Relaxed structures from a DFT study of a free-standing (001) film of 6 cation layers cut from polar orthorhombic (Pca21) ZrO2; polar axis c, with 1 HCl taken up on each face per 27 Å² cell, faces named by its polarization as cut

They can include metastable forms, forms that only their symmetry keeps from distorting, and reference structures, such as a clean host or a free molecule. Many lattices were held, and may come from another functional. Learned potentials proposed many of the starting structures, and made any amorphous part.

A film (2 Cl, 2 H, 24 O and 12 Zr atoms), relaxed in r2SCAN+rVV10:
40
Lattice="5.0622 0 0 0 5.2732 0 0 0 31.3" pbc="T T F"
Cl 0.044 4.136 6.987
H 2.838 4.935 7.2
O 2.596 4.726 8.111
O 4.74 1.559 8.333
Zr 3.72 3.14 8.953
Zr 0.977 0.392 9.158
O 2.25 1.932 9.647
O 0.027 4.021 10.173
O 2.571 4.303 10.643
O 0.162 1.219 10.963
Zr 1.474 2.775 11.535
Zr 4.003 5.135 11.891
O 2.719 1.426 12.441
O 0.03 3.602 12.833
O 2.549 3.871 13.248
O 4.988 0.859 13.577
Zr 3.613 2.288 14.22
Zr 1.105 4.777 14.505
O 2.64 0.736 15.145
O 4.902 3.41 15.478
O 2.369 3.413 15.853
O 0.115 0.722 16.206
Zr 3.642 4.763 16.836
Zr 1.089 2.281 17.116
O 2.471 0.852 17.78
O 0.012 3.84 18.078
O 2.554 3.583 18.499
O 0.193 1.406 18.904
Zr 1.484 5.124 19.448
Zr 3.969 2.715 19.799
O 2.694 1.181 20.404
O 5.044 4.309 20.66
O 2.519 3.979 21.157
O 4.751 1.928 21.712
Zr 3.666 0.235 22.16
Zr 1.088 3.237 22.408
O 2.147 1.429 23.067
O 0.056 4.677 23.186
H 1.856 0.992 23.882
Cl 2.618 4.055 24.313

A film (2 Cl, 2 H, 24 O and 12 Zr atoms), relaxed in r2SCAN+rVV10:
40
Lattice="5.0622 0 0 0 5.2732 0 0 0 31.4" pbc="T T F"
Cl 0.08 4.296 7.022
H 2.192 3.546 7.487
O 0.646 1.61 8.104
O 2.592 3.797 8.334
Zr 4.379 2.723 8.953
Zr 1.467 0.151 9.146
O 3.109 1.279 9.622
O 0.028 4.227 10.168
O 0.369 1.623 10.684
O 2.435 4.474 10.911
Zr 3.887 0.502 11.564
Zr 1.177 3.195 11.85
O 2.707 1.901 12.416
O 4.795 4.343 12.822
O 0.028 1.659 13.383
O 2.222 4.219 13.462
Zr 3.566 2.906 14.242
Zr 0.938 0.152 14.481
O 2.415 1.465 15.187
O 4.971 3.898 15.4
O 2.516 3.952 15.999
O 0.012 1.11 16.213
Zr 1.489 2.423 16.919
Zr 3.922 4.942 17.157
O 0.205 3.63 17.936
O 2.4 0.918 18.018
O 2.694 3.505 18.578
O 4.782 0.673 18.984
Zr 1.247 4.651 19.55
Zr 3.599 2.068 19.836
O 5.054 3.37 20.488
O 2.056 0.948 20.717
O 2.398 3.616 21.232
O 4.378 1.292 21.778
Zr 0.959 2.419 22.254
Zr 3.11 5.119 22.448
O 4.898 4.048 23.065
O 1.779 0.96 23.296
H 0.239 4.303 23.91
Cl 2.349 3.548 24.378

A film (2 Cl, 2 H, 24 O and 12 Zr atoms), relaxed in r2SCAN+rVV10:
40
Lattice="5.0622 0 0 0 5.2732 0 0 0 31" pbc="T T F"
Cl 2.383 0.716 7.014
H 4.116 1.612 7.39
O 4.689 2.067 8.048
O 0.038 4.693 8.136
Zr 0.977 0.865 9.063
Zr 3.992 3.622 9.285
O 2.45 2.217 10.049
O 2.487 4.852 10.067
O 5.047 2.331 10.569
O 4.992 4.962 10.67
Zr 3.526 0.991 11.485
Zr 1.425 3.599 11.503
O 2.086 0.062 12.569
O 2.906 2.711 12.56
O 4.607 0.952 13.266
O 0.374 3.573 13.277
Zr 1.014 0.044 14.334
Zr 3.957 2.679 14.346
O 2.456 1.326 15.24
O 2.513 3.961 15.245
O 5.044 1.446 15.757
O 4.986 4.084 15.752
Zr 3.542 0.093 16.651
Zr 1.423 2.728 16.664
O 2.891 1.819 17.731
O 2.065 4.472 17.721
O 4.595 0.066 18.437
O 0.349 2.715 18.428
Zr 3.973 1.786 19.511
Zr 1.013 4.451 19.495
O 2.508 3.088 20.327
O 2.453 0.445 20.429
O 5.049 0.561 20.947
O 5.014 3.199 20.932
Zr 3.508 4.428 21.712
Zr 1.46 1.91 21.935
O 2.81 0.708 22.948
O 2.403 3.355 22.862
H 3.382 1.161 23.61
Cl 0.06 2.048 23.986

A film (2 Cl, 2 H, 24 O and 12 Zr atoms), relaxed in r2SCAN+rVV10:
40
Lattice="5.0622 0 0 0 5.2732 0 0 0 30.9" pbc="T T F"
Cl 2.401 0.695 6.987
H 4.154 1.572 7.359
O 4.721 2.022 8.025
O 0.057 4.648 8.114
Zr 1.005 0.815 9.039
Zr 4.021 3.569 9.266
O 2.48 2.163 10.03
O 2.514 4.799 10.042
O 0.014 2.275 10.546
O 5.02 4.906 10.65
Zr 3.555 0.936 11.464
Zr 1.454 3.544 11.481
O 2.12 0.004 12.548
O 2.933 2.654 12.54
O 4.639 0.901 13.243
O 0.402 3.522 13.253
Zr 3.988 2.625 14.325
Zr 1.043 5.266 14.311
O 2.486 1.27 15.219
O 2.541 3.902 15.232
O 0.009 1.396 15.735
O 5.02 4.031 15.726
Zr 3.572 0.03 16.63
Zr 1.451 2.675 16.647
O 2.881 1.721 17.723
O 2.141 4.378 17.734
O 4.689 0.041 18.373
O 0.354 2.696 18.408
Zr 4.005 1.719 19.466
Zr 1.046 4.395 19.5
O 2.541 3.001 20.286
O 2.528 0.37 20.465
O 0.022 0.511 20.874
O 5.034 3.126 20.942
Zr 1.518 1.838 21.685
Zr 3.578 4.372 21.94
O 2.341 3.202 22.834
O 2.609 0.659 22.982
H 2.781 0.824 23.913
Cl 5.015 4.587 23.905

A film (2 Cl, 2 H, 24 O and 12 Zr atoms), relaxed in r2SCAN+rVV10:
40
Lattice="5.0622 0 0 0 5.2732 0 0 0 30.9" pbc="T T F"
Cl 2.452 0.735 6.995
H 0.227 4.49 6.99
O 0.052 4.658 7.92
O 4.834 2.117 8.067
Zr 1.014 0.952 8.959
Zr 4.016 3.484 9.216
O 2.47 2.198 9.958
O 2.52 4.813 10.028
O 5.026 4.957 10.435
O 5.039 2.325 10.615
Zr 3.544 0.931 11.402
Zr 1.439 3.61 11.435
O 2.131 0.009 12.532
O 2.846 2.628 12.495
O 4.642 0.957 13.168
O 0.307 3.616 13.173
Zr 1.006 0.027 14.271
Zr 3.947 2.658 14.254
O 2.452 1.304 15.175
O 2.503 3.936 15.17
O 5.035 1.433 15.672
O 4.98 4.066 15.678
Zr 3.537 0.075 16.578
Zr 1.418 2.709 16.591
O 2.873 1.791 17.667
O 2.073 4.442 17.653
O 0.332 2.71 18.349
O 4.607 0.062 18.355
Zr 3.969 1.769 19.438
Zr 1.009 4.435 19.422
O 2.502 3.068 20.257
O 2.451 0.426 20.356
O 5.046 0.545 20.874
O 5.008 3.183 20.857
Zr 3.503 4.411 21.641
Zr 1.456 1.896 21.862
O 2.394 3.343 22.79
O 2.807 0.696 22.875
H 3.381 1.15 23.534
Cl 0.049 2.048 23.91
